Relaxed structures: Pm-3n W(100) on Pm-3n Nb3Au(100)

1 cell of W(100) on 1 of Nb3Au(100), with [010] along [010]; the film is strained by +3.3% and +3.3% in the plane and −1.6% along its normal. The learned potential PET-MAD placed the film on the substrate, for up to three pairs of terminations. DFT then relaxed up to 6 Å on each side of the interface, with the rest of the substrate held and the rest of the film rigid, and the same atoms of each slab alone.

The strained slab of Pm-3n W(100) alone (W20), relaxed in r2SCAN+rVV10:
20
Lattice="5.2034 0 0 0 5.2034 0 0 0 24" pbc="T T F"
W 5.202 0.017 6.521
W 2.6 1.296 6.623
W 2.6 3.942 6.625
W 5.202 2.615 7.446
W 1.28 0.016 8.924
W 3.92 0.016 8.924
W 2.599 2.618 8.918
W 5.201 2.618 10.061
W 5.201 0.016 11.361
W 2.599 1.32 11.36
W 2.599 3.919 11.361
W 5.199 2.62 12.583
W 1.284 0.019 13.838
W 3.914 0.018 13.842
W 2.599 2.621 13.83
W 5.199 2.622 15.083
W 2.599 1.318 16.215
W 2.598 3.936 16.214
W 5.2 0.024 16.434
W 5.192 2.627 17.416

The interface (Au5Nb15W20), relaxed in r2SCAN+rVV10:
40
Lattice="5.2034 0 0 0 5.2034 0 0 0 38.4" pbc="T T F"
Nb 5.193 2.581 7.337
Au 0.007 5.185 8.373
Nb 2.603 1.326 8.557
Nb 2.607 3.86 8.551
Nb 0.004 2.588 9.76
Nb 1.302 5.195 11.042
Nb 3.904 5.197 11.04
Au 2.605 2.594 11.105
Nb 0 2.602 12.375
Au 0 0 13.676
Nb 2.602 1.301 13.676
Nb 2.602 3.902 13.676
Nb 0.005 2.602 14.972
Nb 3.897 0.001 16.259
Au 2.606 2.602 16.269
Nb 1.308 5.202 16.268
Nb 0.004 2.619 17.559
Au 0.001 0.015 18.868
Nb 2.605 1.334 18.922
Nb 2.603 3.885 18.916
W 0.001 2.617 20.147
W 1.294 0.012 21.419
W 3.906 0.01 21.419
W 2.6 2.613 21.374
W 5.199 2.613 22.61
W 5.201 0.012 23.852
W 2.598 1.318 23.856
W 2.599 3.908 23.856
W 5.2 2.614 25.115
W 1.298 0.012 26.324
W 3.901 0.012 26.323
W 2.599 2.614 26.325
W 5.199 2.614 27.625
W 2.597 1.327 28.744
W 2.596 3.907 28.745
W 5.2 0.016 28.757
W 5.194 2.62 30.246
W 1.284 0.019 31.028
W 3.908 0.02 31.029
W 2.602 2.622 31.098

The strained slab of Pm-3n W(100) alone (W20), relaxed in r2SCAN+rVV10:
20
Lattice="5.2034 0 0 0 5.2034 0 0 0 24" pbc="T T F"
W 5.193 2.621 6.58
W 2.593 2.621 7.598
W 1.298 0.019 7.746
W 3.891 0.019 7.745
W 5.195 2.621 8.924
W 2.593 1.326 10.132
W 2.593 3.916 10.133
W 5.195 0.019 10.176
W 5.195 2.621 11.452
W 1.292 0.02 12.628
W 3.895 0.019 12.627
W 2.593 2.622 12.628
W 5.193 2.622 13.929
W 2.59 1.334 15.047
W 2.59 3.915 15.049
W 5.194 0.023 15.06
W 5.187 2.627 16.55
W 1.277 0.027 17.332
W 3.901 0.027 17.333
W 2.595 2.63 17.401

The interface (Au5Nb15W20), relaxed in r2SCAN+rVV10:
40
Lattice="5.2034 0 0 0 5.2034 0 0 0 38.4" pbc="T T F"
Nb 5.193 2.581 7.002
Au 0.007 5.185 8.038
Nb 2.603 1.326 8.222
Nb 2.607 3.86 8.216
Nb 0.004 2.588 9.426
Nb 1.302 5.195 10.707
Nb 3.904 5.197 10.705
Au 2.605 2.594 10.77
Nb 0 2.602 12.04
Au 0 0 13.341
Nb 2.602 1.301 13.341
Nb 2.602 3.902 13.341
Nb 5.201 2.601 14.674
Nb 1.303 5.201 15.879
Nb 3.896 5.201 15.876
Au 2.599 2.599 15.963
Nb 5.201 2.597 17.307
Au 5.197 5.198 18.371
Nb 2.596 1.33 18.618
Nb 2.596 3.863 18.618
W 5.197 2.595 20.205
W 1.282 5.197 20.749
W 3.909 5.197 20.749
W 2.592 2.595 21.44
W 5.194 1.323 22.941
W 5.194 3.867 22.941
W 2.593 5.197 23.021
W 2.593 2.595 24.079
W 5.193 2.595 25.398
W 1.293 5.196 25.398
W 3.892 5.197 25.399
W 2.594 2.593 26.621
W 5.195 1.308 27.879
W 5.196 3.882 27.876
W 2.594 5.197 27.868
W 2.595 2.592 29.12
W 1.292 5.196 30.253
W 3.909 5.196 30.252
W 5.2 2.594 30.471
W 2.6 2.586 31.454
